Relaxed crystal structures

RbLiCN2 (P4/nmm), relaxed in r2SCAN+rVV10:
{"group": "P4/nmm", "origin": 2, "cell": {"a": 4.064, "c": 9.66}, "sites": [["Li", "2a", 0.75, 0.25, 0], ["N", "2c", 0.25, 0.25, 0.0815], ["C", "2c", 0.25, 0.25, 0.211], ["N", "2c", 0.25, 0.25, 0.3372], ["Rb", "2c", 0.25, 0.25, 0.6409]]}

CsLiCN2 (P4/nmm), relaxed in r2SCAN+rVV10:
{"group": "P4/nmm", "origin": 2, "cell": {"a": 4.268, "c": 9.663}, "sites": [["Li", "2a", 0.75, 0.25, 0], ["N", "2c", 0.25, 0.25, 0.0683], ["C", "2c", 0.25, 0.25, 0.1977], ["N", "2c", 0.25, 0.25, 0.3241], ["Cs", "2c", 0.25, 0.25, 0.6479]]}

Tl2Ca(CN2)2 (P-3m1), relaxed in r2SCAN+rVV10:
{"group": "P-3m1", "cell": {"a": 3.686, "c": 13.481}, "sites": [["Ca", "1a", 0, 0, 0], ["N", "2d", "1/3", "2/3", 0.0908], ["C", "2d", "1/3", "2/3", 0.1819], ["N", "2d", "1/3", "2/3", 0.2731], ["Tl", "2d", "2/3", "1/3", 0.3767]]}

Ba4(CN2)2N (C2/m), relaxed in r2SCAN+rVV10:
{"group": "C2/m", "cell": {"a": 7.398, "b": 4.211, "c": 17.27, "beta": 92.19}, "sites": [["Ba", "4i", 0.1385, 0, 0.3745], ["Ba", "4i", 0.3545, 0, 0.0849], ["C", "4i", 0.2528, 0, 0.7532], ["N", "2a", 0, 0, 0], ["N", "4i", 0.1927, 0, 0.6839], ["N", "4i", 0.3149, 0, 0.8188]]}

Ba3(CN2)2 (P-3m1), relaxed in r2SCAN+rVV10:
{"group": "P-3m1", "cell": {"a": 4.374, "c": 13.734}, "sites": [["Ba", "1a", 0, 0, 0], ["N", "2d", "1/3", "2/3", 0.0919], ["C", "2d", "1/3", "2/3", 0.1813], ["N", "2d", "1/3", "2/3", 0.2714], ["Ba", "2d", "2/3", "1/3", 0.355]]}

Na2LiCN2 (P4/nmm), relaxed in r2SCAN+rVV10:
{"group": "P4/nmm", "origin": 2, "cell": {"a": 3.584, "c": 14.727}, "sites": [["Li", "2a", 0.75, 0.25, 0], ["N", "2c", 0.25, 0.25, 0.0667], ["C", "2c", 0.25, 0.25, 0.151], ["N", "2c", 0.25, 0.25, 0.2342], ["Na", "2c", 0.25, 0.25, 0.7511], ["Na", "2c", 0.25, 0.25, 0.4102]]}

Na5(CN2)2 (C2/m), relaxed in r2SCAN+rVV10:
{"group": "C2/m", "cell": {"a": 5.042, "b": 4.947, "c": 25.551, "beta": 93.55}, "sites": [["Na", "4i", 0.7682, 0, 0.0389], ["Na", "4i", 0.9623, 0, 0.16], ["Na", "4i", 0.4986, 0, 0.2375], ["Na", "4i", 0.6963, 0, 0.3562], ["Na", "4i", 0.2336, 0, 0.4479], ["C", "4i", 0.3652, 0, 0.0994], ["C", "4i", 0.0996, 0, 0.2981], ["N", "4i", 0.2558, 0, 0.0548], ["N", "4i", 0.4747, 0, 0.1439], ["N", "4i", -0.0143, 0, 0.2539], ["N", "4i", 0.2115, 0, 0.3425]]}

NaLiCN2 (P4/nmm), relaxed in r2SCAN+rVV10:
{"group": "P4/nmm", "origin": 2, "cell": {"a": 3.547, "c": 9.585}, "sites": [["Li", "2a", 0.75, 0.25, 0], ["N", "2c", 0.25, 0.25, 0.1036], ["C", "2c", 0.25, 0.25, 0.233], ["N", "2c", 0.25, 0.25, 0.3605], ["Na", "2c", 0.25, 0.25, 0.6092]]}

Na12(CN2)5 (C2/m), relaxed in r2SCAN+rVV10:
{"group": "C2/m", "cell": {"a": 5.036, "b": 4.943, "c": 30.73, "beta": 96.14}, "sites": [["Na", "4i", 0.6106, 0, 0.0505], ["Na", "4i", 0.1647, 0, 0.1155], ["Na", "4i", 0.3858, 0, 0.2167], ["Na", "4i", 0.9398, 0, 0.2814], ["Na", "4i", 0.1637, 0, 0.3807], ["Na", "4i", 0.7218, 0, 0.457], ["C", "2a", 0, 0, 0], ["C", "4i", 0.7752, 0, 0.166], ["C", "4i", 0.5541, 0, 0.3321], ["N", "4i", 0.119, 0, 0.0373], ["N", "4i", 0.6563, 0, 0.1288], ["N", "4i", 0.8941, 0, 0.2033], ["N", "4i", 0.431, 0, 0.2951], ["N", "4i", 0.6754, 0, 0.3692]]}

Na12(CN2)5 (C2/m), relaxed in r2SCAN:
{"group": "C2/m", "cell": {"a": 5.051, "b": 4.972, "c": 30.998, "beta": 96.6}, "sites": [["Na", "4i", 0.6081, 0, 0.0509], ["Na", "4i", 0.1637, 0, 0.1154], ["Na", "4i", 0.3803, 0, 0.2172], ["Na", "4i", 0.9358, 0, 0.2814], ["Na", "4i", 0.1586, 0, 0.3808], ["Na", "4i", 0.7198, 0, 0.4571], ["C", "2a", 0, 0, 0], ["C", "4i", 0.7719, 0, 0.1662], ["C", "4i", 0.5497, 0, 0.3323], ["N", "4i", 0.1137, 0, 0.0374], ["N", "4i", 0.658, 0, 0.1288], ["N", "4i", 0.8859, 0, 0.2036], ["N", "4i", 0.4292, 0, 0.2952], ["N", "4i", 0.6682, 0, 0.3694]]}

KSr2(CN2)2 (P3m1), relaxed in r2SCAN+rVV10:
{"group": "P3m1", "cell": {"a": 4.042, "c": 14.144}, "sites": [["Sr", "1a", 0, 0, 0], ["N", "1b", "1/3", "2/3", 0.1044], ["C", "1b", "1/3", "2/3", 0.1899], ["N", "1b", "1/3", "2/3", 0.2789], ["Sr", "1c", "2/3", "1/3", 0.3532], ["K", "1b", "1/3", "2/3", 0.6655], ["N", "1c", "2/3", "1/3", 0.7531], ["C", "1c", "2/3", "1/3", 0.8386], ["N", "1c", "2/3", "1/3", 0.9274]]}

Na12(CN2)5 (C2/m), relaxed in r2SCAN+rVV10:
{"group": "C2/m", "cell": {"a": 5.026, "b": 4.941, "c": 61.445, "beta": 91.57}, "sites": [["Na", "4i", 0.761, 0, 0.0161], ["Na", "4i", 0.4537, 0, 0.0989], ["Na", "4i", 0.1465, 0, 0.1816], ["Na", "4i", 0.8393, 0, 0.2643], ["Na", "4i", 0.5321, 0, 0.3469], ["Na", "4i", 0.9316, 0, 0.0666], ["Na", "4i", 0.6244, 0, 0.1493], ["Na", "4i", 0.3172, 0, 0.232], ["Na", "4i", 0.01, 0, 0.3147], ["Na", "4i", 0.7068, 0, 0.3966], ["Na", "4i", 0.2271, 0, 0.4335], ["Na", "4i", 0.7421, 0, 0.4769], ["C", "4i", 0.3463, 0, 0.0414], ["C", "4i", 0.039, 0, 0.1241], ["C", "4i", 0.7318, 0, 0.2068], ["C", "4i", 0.4246, 0, 0.2895], ["C", "4i", 0.1209, 0, 0.3722], ["N", "4i", 0.2466, 0, 0.0228], ["N", "4i", 0.9393, 0, 0.1055], ["N", "4i", 0.6321, 0, 0.1882], ["N", "4i", 0.3249, 0, 0.2709], ["N", "4i", 0.0172, 0, 0.3537], ["N", "4i", 0.446, 0, 0.0599], ["N", "4i", 0.1388, 0, 0.1426], ["N", "4i", 0.8316, 0, 0.2253], ["N", "4i", 0.5244, 0, 0.308], ["N", "4i", 0.223, 0, 0.3907]]}

Na12(CN2)5 (C2/m), relaxed in r2SCAN+rVV10:
{"group": "C2/m", "cell": {"a": 5.006, "b": 14.904, "c": 11.138, "beta": 111.86}, "sites": [["Na", "4i", 0.6283, 0, 0.1495], ["Na", "8j", 0.6309, 0.3312, 0.1545], ["Na", "4i", 0.6951, 0, 0.6429], ["Na", "8j", 0.7021, 0.3335, 0.6515], ["C", "4g", 0, 0.3323, 0], ["C", "2c", 0, 0, 0.5], ["C", "4h", 0, 0.3331, 0.5], ["N", "8j", 0.1023, 0.3333, 0.1194], ["N", "4i", 0.1842, 0, 0.6108], ["N", "8j", 0.1841, 0.3334, 0.6108]]}
